Relaxed structures from a DFT study of interstitial Si in HfZrO4 (P21)

They can include metastable forms and reference structures, such as a clean host or a free molecule. Learned potentials proposed many of the starting structures, and made any amorphous part.

A periodic cell (Hf16O64SiZr16, charge +4), relaxed in DD-RSH-CAM:
97
Lattice="-0.0046 0 10.5321 10.0993 0 5.2652 -0.0023 10.1551 5.266" pbc="T T T"
O 2.484 1.088 1.925
Zr 0.992 2.519 2.569
O 2.872 3.245 3.198
O 0.096 1.222 3.845
O 0.143 6.301 3.875
O 0.165 3.774 4.09
O 2.763 0.684 4.522
O 2.83 5.856 4.59
Hf 3.848 2.474 5.067
Hf 1.193 5.048 5.467
O 2.188 3.3 5.88
O 5.103 1.263 6.026
O 7.379 3.401 6.02
O 2.405 8.668 6.293
O 10.048 1.263 6.444
O 4.895 6.383 6.53
O 4.906 3.802 6.745
O 7.37 0.736 7.1
O 2.22 0.849 7.092
O 2.22 5.899 7.141
O 7.279 5.91 7.193
Zr 6.304 2.499 7.603
Zr 1.097 2.52 7.672
Zr 1.131 7.548 7.791
Zr 6.29 7.64 7.786
Zr 8.889 5.051 8.065
Zr 3.91 5.157 8.059
Zr 3.651 9.806 8.089
O 2.725 3.438 8.464
O 7.921 3.273 8.624
O 5.04 1.209 8.662
O 2.783 8.187 8.841
O 7.864 8.449 8.781
O 0.071 1.238 9.066
O 0.204 6.303 9.179
O 5.254 6.411 9.187
O 5.234 3.818 9.332
O 0.23 3.771 9.398
O 0.179 8.84 9.424
O 5.157 8.988 9.399
O 2.697 0.694 9.619
O 7.769 0.819 9.768
Hf 3.809 2.402 9.755
O 7.876 5.815 9.834
O 2.887 5.812 9.867
Hf 8.862 2.521 10.359
Hf 8.958 7.55 10.404
Hf 3.923 7.56 10.481
Hf 6.25 5.049 10.711
Hf 1.232 5.076 10.697
Hf 6.412 9.984 10.74
Hf 1.18 10.118 10.757
O 4.764 1.476 11.345
O 2.608 3.152 11.282
O 7.243 3.309 11.3
O 7.375 8.304 11.379
O 2.383 8.508 11.493
O 9.871 1.233 11.693
O 4.891 6.261 11.807
O 9.934 6.338 11.776
O 9.909 3.809 11.959
O 5.008 8.795 12.018
O 9.986 8.873 11.993
O 4.854 3.706 12.251
O 7.174 0.761 12.42
Si 3.705 2.387 12.459
O 2.208 5.801 12.45
O 7.241 5.769 12.473
Zr 6.442 2.542 13.073
Zr 1.167 7.53 13.051
Zr 6.31 7.539 13.104
Zr 3.697 9.892 13.19
Zr 8.937 5.098 13.382
Zr 3.901 5.197 13.429
Zr 8.898 10.07 13.375
O 4.652 1.575 13.71
O 7.99 3.361 13.962
O 7.923 8.357 13.986
O 2.808 8.264 14.058
O 5.229 6.387 14.487
O 5.211 3.822 14.737
O 0.183 8.855 14.678
O 5.177 8.896 14.695
O 7.717 0.933 14.954
O 7.869 5.894 15.094
Hf 8.962 2.534 15.633
Hf 3.89 7.641 15.734
Hf 8.916 7.586 15.715
Hf 1.164 10.12 15.931
Hf 6.227 5.076 16.013
Hf 6.21 10.145 15.972
O 7.328 8.473 16.604
O 9.971 6.316 17
O 10.037 3.807 17.221
O 9.97 8.838 17.303
O 4.962 8.929 17.288
Zr 8.877 10.125 18.573

A periodic cell (Hf16O64SiZr16, charge +3, atomic moments summing to 0.7 μB), relaxed in DD-RSH-CAM:
97
Lattice="-0.0046 0 10.5321 10.0993 0 5.2652 -0.0023 10.1551 5.266" pbc="T T T"
Zr 0.987 2.53 2.571
O 2.867 3.258 3.19
O 0.091 1.233 3.855
O 0.152 6.319 3.884
O 0.162 3.786 4.095
O 2.751 0.688 4.529
O 2.843 5.846 4.597
Hf 3.845 2.473 5.051
Hf 1.201 5.065 5.488
O 2.18 3.285 5.87
O 5.108 1.27 6.006
O 7.378 3.403 6.021
O 2.389 8.627 6.203
O 10.034 1.28 6.459
O 4.896 6.393 6.542
O 4.91 3.815 6.752
O 7.36 0.72 7.103
O 2.202 0.837 7.093
O 2.217 5.873 7.147
O 7.277 5.92 7.206
Zr 6.3 2.498 7.603
Zr 1.095 2.523 7.667
Zr 1.157 7.629 7.804
Zr 6.255 7.669 7.8
Zr 8.886 5.066 8.079
Zr 3.895 5.175 8.073
Zr 3.516 9.763 8.094
O 2.73 3.426 8.442
O 5.025 1.211 8.634
O 7.926 3.269 8.618
O 2.907 7.98 8.797
O 7.862 8.458 8.788
O 0.067 1.251 9.075
O 0.223 6.317 9.208
O 5.295 6.387 9.208
O 5.248 3.798 9.335
O 0.241 3.777 9.396
O 5.159 8.97 9.399
O 0.151 8.834 9.45
O 2.696 0.686 9.618
Hf 3.807 2.402 9.744
O 7.761 0.82 9.774
O 2.935 5.739 9.914
O 7.898 5.794 9.853
Hf 8.857 2.528 10.36
Hf 8.974 7.562 10.417
Hf 3.945 7.54 10.486
Hf 6.257 5.04 10.72
Hf 1.241 5.081 10.701
Hf 6.402 9.972 10.723
Hf 1.159 10.124 10.745
O 4.788 1.499 11.324
O 2.624 3.187 11.264
O 7.244 3.296 11.31
O 7.349 8.284 11.364
O 2.369 8.502 11.451
O 9.858 1.241 11.697
O 4.907 6.258 11.826
O 9.94 6.358 11.788
O 9.92 8.891 11.944
O 9.912 3.819 11.963
O 5.003 8.802 12.016
O 4.865 3.714 12.26
O 7.171 0.75 12.433
O 2.475 1.135 12.405
Si 3.711 2.389 12.447
O 2.209 5.811 12.459
O 7.253 5.768 12.484
Zr 1.167 7.541 13.049
Zr 6.439 2.531 13.087
Zr 6.313 7.543 13.1
Zr 3.693 9.893 13.182
Zr 8.963 5.122 13.389
Zr 3.903 5.2 13.432
Zr 8.9 10.075 13.374
O 4.627 1.575 13.694
O 7.998 3.368 13.957
O 2.837 8.242 14.018
O 7.928 8.349 13.982
O 5.244 6.383 14.493
O 5.216 3.818 14.744
O 0.194 8.871 14.665
O 5.188 8.905 14.682
O 7.707 0.951 14.955
O 7.877 5.884 15.106
Hf 8.962 2.548 15.628
Hf 3.907 7.648 15.729
Hf 8.907 7.576 15.727
Hf 6.225 5.081 16.029
Hf 1.164 10.127 15.957
Hf 6.201 10.144 15.989
O 7.31 8.466 16.609
O 9.967 6.324 17.022
O 10.04 3.818 17.222
O 9.961 8.846 17.307
O 4.928 8.936 17.275
Zr 8.88 10.128 18.583

A periodic cell (Hf16O64SiZr16, charge +2), relaxed in DD-RSH-CAM:
97
Lattice="-0.0046 0 10.5321 10.0993 0 5.2652 -0.0023 10.1551 5.266" pbc="T T T"
O 2.208 0.85 1.869
Zr 1.185 2.564 2.495
Zr 3.858 0.049 2.759
O 2.856 3.241 3.435
O 0.196 1.291 3.826
O 5.194 1.291 3.811
O 0.189 6.343 3.837
O 0.192 3.827 4.109
O 7.88 0.744 4.532
O 2.855 0.71 4.557
O 2.807 5.876 4.638
Hf 3.861 2.467 5.161
Hf 1.151 5.049 5.511
O 2.199 3.287 5.997
O 7.289 3.292 5.978
O 2.229 8.426 6.026
O 4.907 1.208 6.435
O 9.948 1.298 6.441
O 4.891 6.364 6.478
O 4.887 3.783 6.696
O 7.275 0.67 7.146
O 2.188 0.734 7.157
O 7.232 5.802 7.21
O 2.183 5.799 7.253
Zr 1.178 2.504 7.715
Zr 6.304 2.487 7.684
Zr 1.184 7.6 7.733
Zr 6.222 7.613 7.744
Zr 8.952 0.008 8.06
Zr 3.9 4.978 8.126
Zr 8.903 5.06 8.118
O 2.909 3.21 8.558
O 8.036 3.209 8.577
O 7.921 8.342 8.629
O 2.844 8.4 8.636
O 0.148 1.25 9.091
O 5.22 1.209 9.059
O 0.07 6.342 9.085
O 5.157 6.374 9.133
O 5.521 3.664 9.194
O 0.101 3.777 9.314
O 5.239 8.932 9.317
O 0.16 8.883 9.36
O 2.825 0.772 9.781
O 7.9 0.754 9.805
O 7.875 5.824 9.822
O 2.62 5.963 9.922
Hf 3.987 2.539 10.214
Hf 3.858 7.787 10.332
Hf 8.91 2.531 10.356
Hf 8.922 7.608 10.352
Hf 6.19 5.024 10.627
Hf 0.838 5.093 10.625
Hf 1.193 0.01 10.698
Hf 6.238 0.005 10.685
Hf 6.261 10.116 10.699
Hf 1.175 10.152 10.703
Si 3.451 4.975 11.032
O 2.322 3.545 11.123
O 7.243 3.314 11.245
O 7.254 8.331 11.249
O 2.208 8.404 11.305
O 4.612 6.231 11.62
O 4.904 1.308 11.67
O 9.933 1.277 11.699
O 9.898 6.345 11.721
O 4.885 8.821 11.941
O 9.915 3.808 11.968
O 9.938 8.892 11.953
O 4.794 3.857 12.053
O 2.372 5.575 12.327
O 7.231 0.746 12.43
O 7.099 5.805 12.431
Zr 6.218 2.515 12.997
Zr 6.267 7.628 13.03
Zr 1.157 7.675 13.045
Zr 8.809 5.056 13.284
Zr 3.843 10.118 13.333
Zr 3.891 5.041 13.695
O 7.877 3.26 13.877
O 2.865 8.314 13.918
O 7.9 8.352 13.898
O 5.248 6.373 14.449
O 0.191 8.879 14.602
O 5.217 8.882 14.621
O 5.217 3.796 14.706
O 7.89 5.819 15.101
Hf 8.885 2.477 15.602
Hf 8.882 7.641 15.63
Hf 3.895 7.661 15.701
Hf 6.252 5.077 16.041
O 7.251 8.385 16.528
O 9.913 6.403 17.029
O 9.945 3.836 17.21
O 4.88 8.912 17.226
O 9.936 8.906 17.234
Zr 8.896 10.146 18.577

A periodic cell (Hf16O64SiZr16, charge +1, atomic moments summing to 0.7 μB), relaxed in DD-RSH-CAM:
97
Lattice="-0.0046 0 10.5321 10.0993 0 5.2652 -0.0023 10.1551 5.266" pbc="T T T"
O 2.027 0.459 1.953
Zr 1.012 2.389 2.567
Zr 3.857 0.077 2.831
O 2.732 3.674 3.343
O 0.173 6.31 3.816
O 0.093 1.187 3.938
O 5.404 1.191 3.952
O 0.116 3.778 4.145
O 7.955 0.743 4.561
O 2.817 0.83 4.554
O 2.851 5.939 4.599
Hf 3.933 2.515 5.112
Hf 1.202 5.055 5.431
O 2.189 8.323 5.944
O 2.245 3.301 5.951
O 7.324 3.318 5.987
O 4.879 1.263 6.419
O 9.876 1.249 6.472
O 4.882 6.373 6.482
O 4.921 3.811 6.707
O 2.169 0.731 7.155
O 7.238 0.706 7.158
O 2.182 5.794 7.188
O 7.248 5.814 7.196
Zr 1.164 2.519 7.697
Zr 6.29 2.525 7.683
Zr 1.21 7.631 7.715
Zr 6.229 7.632 7.761
Zr 3.878 5.096 8.05
Zr 8.931 5.039 8.057
O 2.852 3.27 8.583
O 7.93 3.256 8.622
O 2.867 8.327 8.643
O 7.922 8.35 8.635
O 5.205 1.238 8.965
O 0.188 1.276 9.116
O 0.189 6.341 9.127
O 5.222 6.339 9.123
O 5.262 3.803 9.347
O 0.17 8.856 9.345
O 5.213 8.865 9.346
O 0.228 3.806 9.363
O 2.84 0.665 9.745
O 7.834 0.779 9.8
O 2.851 5.795 9.82
O 7.888 5.816 9.819
Hf 3.927 2.4 10.043
Hf 3.864 7.602 10.341
Hf 8.864 2.524 10.399
Hf 8.953 7.591 10.357
Hf 6.274 5.093 10.691
Hf 1.124 5.168 10.672
Hf 1.161 10.145 10.707
Hf 6.268 10.123 10.685
O 7.292 8.323 11.243
O 7.2 3.318 11.286
O 2.241 8.426 11.254
O 2.484 2.981 11.417
O 4.91 1.31 11.587
O 9.907 1.276 11.737
O 4.901 6.346 11.738
O 9.934 6.317 11.709
O 9.904 8.848 11.929
O 4.922 8.863 11.928
O 9.935 3.798 11.976
O 4.71 3.779 12.139
O 7.239 0.731 12.45
O 2.198 5.9 12.37
O 7.236 5.793 12.454
Si 3.506 2.72 12.755
Zr 1.178 7.631 12.994
Zr 6.282 7.63 12.979
Zr 6.282 2.486 13.083
Zr 3.847 10.073 13.238
Zr 8.93 5.078 13.334
Zr 8.897 10.109 13.325
Zr 3.864 5.394 13.422
O 2.93 8.266 13.846
O 7.952 3.262 13.901
O 7.922 8.343 13.905
O 5.293 6.438 14.451
O 5.214 3.853 14.65
O 0.191 8.861 14.592
O 5.227 8.93 14.604
O 7.914 5.826 15.093
Hf 8.961 2.526 15.623
Hf 8.91 7.62 15.636
Hf 3.906 7.689 15.687
Hf 6.25 5.094 15.998
Hf 1.174 10.115 15.979
Hf 6.245 10.122 15.958
O 7.255 8.374 16.525
O 9.924 6.385 16.975
O 10.051 3.849 17.186
O 4.876 8.928 17.234
O 9.934 8.9 17.213
Zr 8.921 10.149 18.619

A periodic cell (Hf16O64SiZr16), relaxed in DD-RSH-CAM:
97
Lattice="-0.0046 0 10.5321 10.0993 0 5.2652 -0.0023 10.1551 5.266" pbc="T T T"
O 1.978 0.357 1.992
Zr 1.127 2.422 2.37
O 2.731 3.614 3.351
O 0.18 6.334 3.811
O 0.149 1.279 3.853
O 5.487 1.141 4.031
O 0.146 3.809 4.08
O 7.998 0.702 4.592
O 2.86 0.8 4.567
O 2.854 5.928 4.573
Hf 3.976 2.493 5.11
Hf 1.181 0.009 5.433
Hf 1.212 5.043 5.411
O 2.258 3.283 5.935
O 2.186 8.29 5.934
O 7.271 3.276 5.98
O 9.914 1.254 6.436
O 4.88 1.258 6.488
O 4.887 6.364 6.465
O 4.933 3.814 6.726
O 2.175 0.717 7.181
O 7.247 0.711 7.201
O 2.181 5.78 7.177
O 7.247 5.813 7.195
Zr 1.179 2.532 7.689
Zr 1.208 7.625 7.707
Zr 6.248 2.524 7.75
Zr 6.242 7.622 7.752
Zr 8.946 5.057 8.047
Zr 3.876 5.08 8.058
Zr 3.866 10.151 8.129
O 2.882 3.243 8.548
O 7.899 3.289 8.646
O 2.881 8.309 8.638
O 7.93 8.336 8.629
O 0.192 1.291 9.092
O 5.182 1.287 9.075
O 5.233 6.334 9.11
O 0.162 6.378 9.085
O 0.162 3.848 9.29
O 5.2 3.817 9.409
O 5.207 8.848 9.368
O 0.174 8.901 9.35
O 2.835 0.699 9.841
O 7.881 0.785 9.812
O 2.841 5.827 9.796
O 7.897 5.819 9.819
Hf 3.78 2.489 10.242
Hf 8.905 2.554 10.362
Hf 3.865 7.582 10.357
Hf 8.957 7.587 10.351
Hf 1.163 5.097 10.661
Hf 6.293 5.075 10.677
Hf 6.294 10.11 10.743
O 2.064 3.326 11.066
O 7.287 8.301 11.243
O 2.239 8.425 11.237
O 7.21 3.312 11.289
O 4.955 1.301 11.674
O 9.932 1.283 11.701
O 4.899 6.311 11.728
O 9.943 6.313 11.688
O 9.936 3.799 11.926
O 9.887 8.835 11.923
O 4.924 8.863 11.976
O 4.599 3.721 12.075
O 2.211 5.912 12.381
O 7.27 0.702 12.461
O 7.23 5.795 12.451
Si 3.656 2.59 12.924
Zr 1.192 7.636 12.978
Zr 6.296 7.624 12.995
Zr 6.276 2.435 13.094
Zr 8.935 5.074 13.321
Zr 3.874 10.129 13.304
Zr 8.944 10.142 13.336
Zr 3.862 5.354 13.403
O 7.931 3.269 13.914
O 2.918 8.311 13.865
O 7.93 8.367 13.904
O 5.268 6.445 14.426
O 5.218 3.887 14.647
O 0.193 8.861 14.588
O 5.235 8.944 14.627
O 7.904 5.839 15.086
Hf 8.937 2.544 15.608
Hf 8.927 7.614 15.631
Hf 3.911 7.678 15.672
Hf 6.263 5.08 16.001
Hf 1.166 10.082 15.975
Hf 6.261 10.15 15.964
O 7.262 8.37 16.514
O 9.925 6.369 16.977
O 9.898 3.81 17.181
O 4.883 8.915 17.238
O 9.947 8.904 17.209
Zr 8.942 10.146 18.621

A periodic cell (Hf16O64SiZr16, charge -1, atomic moments summing to 0.7 μB), relaxed in DD-RSH-CAM:
97
Lattice="-0.0046 0 10.5321 10.0993 0 5.2652 -0.0023 10.1551 5.266" pbc="T T T"
O 2.274 1.033 1.965
Zr 1.184 2.787 2.415
O 2.85 3.362 3.413
O 0.402 1.249 3.772
O 0.139 6.338 3.819
O 5.269 1.274 3.89
O 0.157 3.803 4.073
O 7.894 0.728 4.545
O 2.837 5.853 4.559
O 3.039 0.802 4.785
Hf 3.908 2.571 5.146
Hf 1.2 5.035 5.444
Hf 6.216 0.022 5.454
O 2.182 8.323 5.905
O 2.21 3.272 5.997
O 7.255 3.316 5.974
O 9.942 1.357 6.403
O 4.892 1.322 6.522
O 4.884 6.365 6.453
O 4.897 3.844 6.714
O 7.216 0.78 7.116
O 2.189 5.731 7.158
O 7.224 5.837 7.167
O 2.179 0.702 7.264
Zr 1.18 2.526 7.745
Zr 6.228 2.533 7.742
Zr 1.192 7.577 7.652
Zr 6.197 7.624 7.727
Zr 3.857 5.079 8.1
Zr 8.866 5.091 8.069
Zr 3.831 10.012 8.239
Si 1.296 10.14 8.189
O 2.877 3.232 8.623
O 7.931 3.261 8.61
O 3.076 7.971 8.551
O 7.906 8.328 8.598
O 0.126 1.272 9.072
O 5.216 1.261 9.138
O 0.169 6.344 9.106
O 5.272 6.297 9.143
O 0.17 3.808 9.34
O 5.214 3.775 9.379
O 0.108 8.892 9.375
O 5.232 8.867 9.378
O 7.918 0.772 9.788
O 7.875 5.765 9.823
O 2.807 0.719 9.893
O 2.872 5.744 9.867
Hf 8.871 7.578 10.313
Hf 3.845 2.5 10.392
Hf 8.889 2.517 10.371
Hf 3.89 7.534 10.365
Hf 6.229 0.019 10.716
Hf 6.215 5.037 10.715
Hf 1.141 5.123 10.667
Hf 1.299 10.104 10.798
O 7.272 3.272 11.238
O 2.204 3.373 11.235
O 2.225 8.312 11.221
O 7.175 8.33 11.216
O 4.909 1.293 11.712
O 9.95 1.263 11.669
O 4.869 6.319 11.744
O 9.937 6.287 11.688
O 9.695 8.755 11.746
O 4.882 3.8 11.987
O 9.927 3.779 11.958
O 4.869 8.912 11.977
O 7.25 0.735 12.426
O 7.227 5.789 12.44
O 2.144 5.777 12.461
Zr 6.206 2.505 13.015
Zr 1.179 7.598 13.021
Zr 6.214 7.607 12.975
Zr 8.854 10.046 13.244
Zr 8.915 5.066 13.314
Zr 3.863 5.092 13.353
Zr 3.873 10.149 13.378
O 7.91 3.261 13.863
O 2.893 8.32 13.864
O 7.889 8.277 13.877
O 5.212 6.363 14.385
O 5.234 3.836 14.616
O 0.18 8.882 14.565
O 5.229 8.898 14.628
O 7.895 5.814 15.089
Hf 8.891 2.528 15.599
Hf 3.882 7.618 15.628
Hf 8.894 7.606 15.632
Hf 6.231 5.08 15.969
Hf 1.086 10.072 16.005
O 7.26 8.391 16.518
O 9.919 6.396 16.975
O 9.889 3.903 17.179
O 4.879 8.911 17.226
O 9.965 8.889 17.24
Zr 8.92 10.144 18.574

A periodic cell (Hf16O64SiZr16, charge -2), relaxed in DD-RSH-CAM:
97
Lattice="-0.0046 0 10.5321 10.0993 0 5.2652 -0.0023 10.1551 5.266" pbc="T T T"
Si 1.583 0.254 1.819
Zr 1.097 2.627 2.481
O 2.734 3.463 3.534
O 0.166 6.306 3.811
O 5.23 1.249 3.864
O 0.198 1.368 4.089
O 0.086 3.853 4.129
O 7.88 0.751 4.545
O 2.861 5.848 4.534
O 2.855 0.694 4.619
Hf 3.828 2.518 5.069
Hf 1.207 5.082 5.431
Hf 1.126 0.042 5.458
O 2.147 8.039 5.804
O 2.197 3.25 6.042
O 7.236 3.291 5.963
O 4.835 1.256 6.429
O 4.874 6.303 6.42
O 4.886 3.771 6.732
O 9.376 1.657 6.806
O 7.107 0.607 7.19
O 2.138 0.705 7.232
O 2.166 5.73 7.192
O 7.214 5.797 7.165
Zr 6.264 2.493 7.739
Zr 6.202 7.576 7.715
Zr 1.201 7.691 7.665
Zr 1.171 2.549 7.769
Zr 3.958 0.047 7.988
Zr 9.02 0.078 8.046
Zr 3.829 5.015 8.1
Zr 8.884 5.08 8.091
Zr 3.891 10.004 8.161
O 2.982 8.107 8.603
O 7.814 8.344 8.602
O 2.851 3.233 8.674
O 7.855 3.33 8.672
O 5.281 1.248 9.045
O 5.216 6.29 9.089
O 0.148 6.372 9.066
O 0.193 1.184 9.181
O 0.162 3.791 9.344
O 0.152 8.906 9.337
O 5.172 3.77 9.434
O 5.222 8.833 9.377
O 3.008 0.786 9.761
O 7.904 0.799 9.801
O 2.848 5.772 9.843
O 7.849 5.837 9.833
Hf 8.92 2.564 10.412
Hf 3.852 7.535 10.375
Hf 8.874 7.582 10.362
Hf 3.814 2.522 10.499
Hf 6.21 5.033 10.703
Hf 1.136 5.106 10.676
Hf 6.233 10.133 10.709
O 7.202 8.319 11.206
O 2.188 8.365 11.214
O 7.256 3.328 11.296
O 2.173 3.434 11.262
O 5.087 1.303 11.58
O 4.885 6.299 11.699
O 9.922 6.335 11.684
O 9.869 1.306 11.839
O 9.819 8.88 11.813
O 4.845 8.837 11.947
O 4.852 3.769 12.033
O 9.938 3.82 11.973
O 7.231 0.687 12.427
O 7.237 5.814 12.444
O 2.193 5.898 12.41
O 2.839 1.438 12.566
Zr 1.11 7.59 12.873
Zr 6.219 2.491 12.998
Zr 6.252 7.607 12.972
Zr 3.812 5.047 13.347
Zr 8.908 5.074 13.316
O 7.895 3.266 13.877
O 7.898 8.343 13.866
O 2.7 8.535 13.957
O 5.197 6.337 14.339
O 0.004 8.723 14.381
O 5.192 3.789 14.634
O 5.196 8.872 14.556
O 7.873 5.813 15.076
Hf 1.456 9.77 15.252
Hf 8.894 2.515 15.643
Hf 3.931 7.539 15.614
Hf 8.884 7.637 15.562
Hf 6.259 10.142 15.885
Hf 6.232 5.026 15.967
O 7.225 8.34 16.478
O 9.905 6.43 16.936
O 9.877 8.936 17.132
O 9.93 3.983 17.21
O 4.844 8.86 17.183
Zr 8.856 10.149 18.575

A periodic cell (Hf16O64SiZr16, charge -3, atomic moments summing to 0.7 μB), relaxed in DD-RSH-CAM:
97
Lattice="-0.0046 0 10.5321 10.0993 0 5.2652 -0.0023 10.1551 5.266" pbc="T T T"
O 2.2 0.671 1.956
Zr 1.093 2.449 2.547
O 2.857 3.22 3.385
O 5.213 1.292 3.852
O 0.178 6.356 3.891
O 0.406 1.095 4.027
O 0.27 3.8 4.167
O 2.905 0.643 4.631
O 7.913 0.642 4.611
O 2.853 5.808 4.599
Hf 3.831 2.522 5.077
Hf 1.2 5.039 5.474
O 6.993 2.985 5.63
O 2.144 3.189 5.997
O 2.214 8.297 6.022
O 10.023 1.156 6.407
O 4.828 1.202 6.461
O 4.931 6.357 6.492
O 4.625 3.764 6.579
O 2.183 0.663 7.244
O 2.197 5.761 7.233
O 7.082 0.354 7.284
Zr 6.059 2.506 7.647
O 6.723 4.521 7.575
Zr 6.235 7.707 7.701
Zr 1.191 2.483 7.785
Zr 1.154 7.56 7.813
Si 8.482 2.703 8.02
Zr 8.768 5.233 8.02
Zr 3.913 5.056 8.082
Zr 3.85 10.149 8.129
O 2.837 3.243 8.665
O 2.857 8.307 8.655
O 7.898 8.38 8.683
O 0.138 1.222 9.119
O 5.17 1.288 9.147
O 0.147 6.263 9.117
O 5.229 6.38 9.1
O 0.175 3.741 9.385
O 5.102 3.813 9.432
O 0.136 8.786 9.435
O 5.215 8.895 9.372
O 2.848 5.804 9.836
O 7.861 5.861 9.79
O 2.83 0.731 9.855
O 7.944 0.72 9.906
Hf 3.82 2.522 10.417
Hf 3.894 7.583 10.377
Hf 8.942 7.598 10.396
Hf 9.027 2.483 10.473
Hf 6.217 0.089 10.711
Hf 1.209 5.011 10.694
Hf 6.228 5.044 10.691
Hf 1.193 10.044 10.765
Hf 6.236 10.098 10.761
O 7.293 3.295 11.183
O 7.23 8.251 11.232
O 2.168 3.255 11.304
O 2.238 8.285 11.289
O 4.883 6.305 11.7
O 9.92 6.296 11.735
O 9.935 1.182 11.796
O 4.857 1.304 11.76
O 4.895 3.803 11.984
O 9.959 3.765 12.011
O 4.844 8.821 11.969
O 9.922 8.82 12.023
O 7.221 5.752 12.447
O 7.215 0.789 12.498
O 2.209 5.749 12.479
Zr 6.225 2.553 13.048
Zr 1.21 7.536 13.033
Zr 6.252 7.604 13.008
Zr 8.906 5.016 13.347
Zr 3.893 5.055 13.366
Zr 3.881 10.12 13.358
Zr 8.932 10.148 13.429
O 7.984 3.176 13.814
O 2.864 8.329 13.941
O 7.906 8.19 13.979
O 5.167 6.412 14.344
O 5.196 3.866 14.599
O 0.167 8.864 14.669
O 5.212 8.921 14.656
O 7.886 5.628 15.082
Hf 8.866 2.429 15.639
Hf 3.894 7.583 15.646
Hf 8.765 7.466 15.77
Hf 1.217 10.062 15.994
Hf 6.29 4.921 16.156
O 7.262 8.629 16.528
O 10.065 6.293 16.959
O 9.81 3.765 17.201
O 4.859 8.916 17.238
O 7.621 6.473 17.336
O 9.943 8.799 17.32
Zr 8.895 10.115 18.612

A periodic cell (Hf16O64SiZr16, charge -4), relaxed in DD-RSH-CAM:
97
Lattice="-0.0046 0 10.5321 10.0993 0 5.2652 -0.0023 10.1551 5.266" pbc="T T T"
O 2.196 0.684 1.958
Zr 1.03 2.508 2.518
Zr 3.844 0 2.86
O 2.833 3.237 3.387
O 5.207 1.295 3.862
O 0.187 6.347 3.867
O 0.396 1.129 4.042
O 0.216 3.822 4.158
O 2.896 0.649 4.631
O 2.85 5.805 4.595
O 7.928 0.66 4.655
Hf 3.815 2.525 5.063
Hf 1.185 5.039 5.459
O 6.974 2.987 5.628
O 2.125 3.188 5.986
O 2.212 8.3 6.019
O 10.031 1.186 6.421
O 4.816 1.201 6.459
O 4.936 6.36 6.479
O 4.598 3.771 6.556
O 2.183 0.666 7.248
O 2.197 5.762 7.22
O 7.054 0.296 7.303
O 6.703 4.516 7.572
Zr 6.016 2.504 7.663
Zr 6.26 7.684 7.703
Zr 1.182 2.501 7.789
Zr 1.151 7.574 7.801
Zr 8.797 5.112 7.999
Si 8.4 2.622 8.066
Zr 3.92 5.071 8.077
O 2.857 3.234 8.643
O 2.856 8.315 8.646
O 7.9 8.397 8.689
O 0.149 6.268 9.096
O 5.25 6.382 9.095
O 0.158 1.233 9.157
O 5.181 1.266 9.157
O 0.197 3.75 9.329
O 5.102 3.81 9.43
O 0.145 8.793 9.441
O 5.215 8.895 9.377
O 2.887 5.826 9.809
O 7.881 5.832 9.781
O 2.839 0.718 9.859
O 7.974 0.615 10.013
Hf 3.826 2.513 10.421
Hf 3.892 7.588 10.371
Hf 8.941 7.58 10.374
Hf 8.987 2.452 10.488
Hf 6.206 0.062 10.735
Hf 1.21 5.04 10.66
Hf 6.24 5.041 10.681
Hf 1.181 10.064 10.765
Hf 6.241 10.096 10.764
O 7.269 3.264 11.207
O 7.231 8.224 11.217
O 2.219 3.268 11.284
O 2.238 8.311 11.277
O 4.897 6.303 11.678
O 9.926 6.304 11.725
O 0.008 6.372 11.653
O 9.939 1.195 11.832
O 4.856 1.301 11.774
O 4.905 3.803 11.989
O 9.946 3.774 11.993
O 4.84 8.814 11.968
O 9.921 8.835 12.026
O 7.224 5.74 12.439
O 7.204 0.762 12.538
O 2.23 5.78 12.456
Zr 1.195 7.549 13.017
Zr 6.251 7.602 12.996
Zr 6.23 2.554 13.066
Zr 8.909 5.01 13.346
Zr 3.883 5.05 13.347
Zr 3.873 10.109 13.357
Zr 8.906 10.142 13.474
O 7.992 3.17 13.832
O 2.862 8.328 13.935
O 7.902 8.16 13.982
O 5.152 6.413 14.32
O 5.185 3.864 14.595
O 0.169 8.864 14.672
O 5.208 8.909 14.658
O 7.894 5.608 15.092
Hf 3.887 7.58 15.639
Hf 8.881 2.475 15.712
Hf 8.759 7.461 15.783
Hf 1.211 10.08 16.006
Hf 6.287 4.913 16.158
O 7.223 8.572 16.531
O 10.009 3.919 17.074
O 9.929 8.834 17.327
O 4.857 8.907 17.252
O 7.665 6.441 17.362
Zr 8.908 10.141 18.653
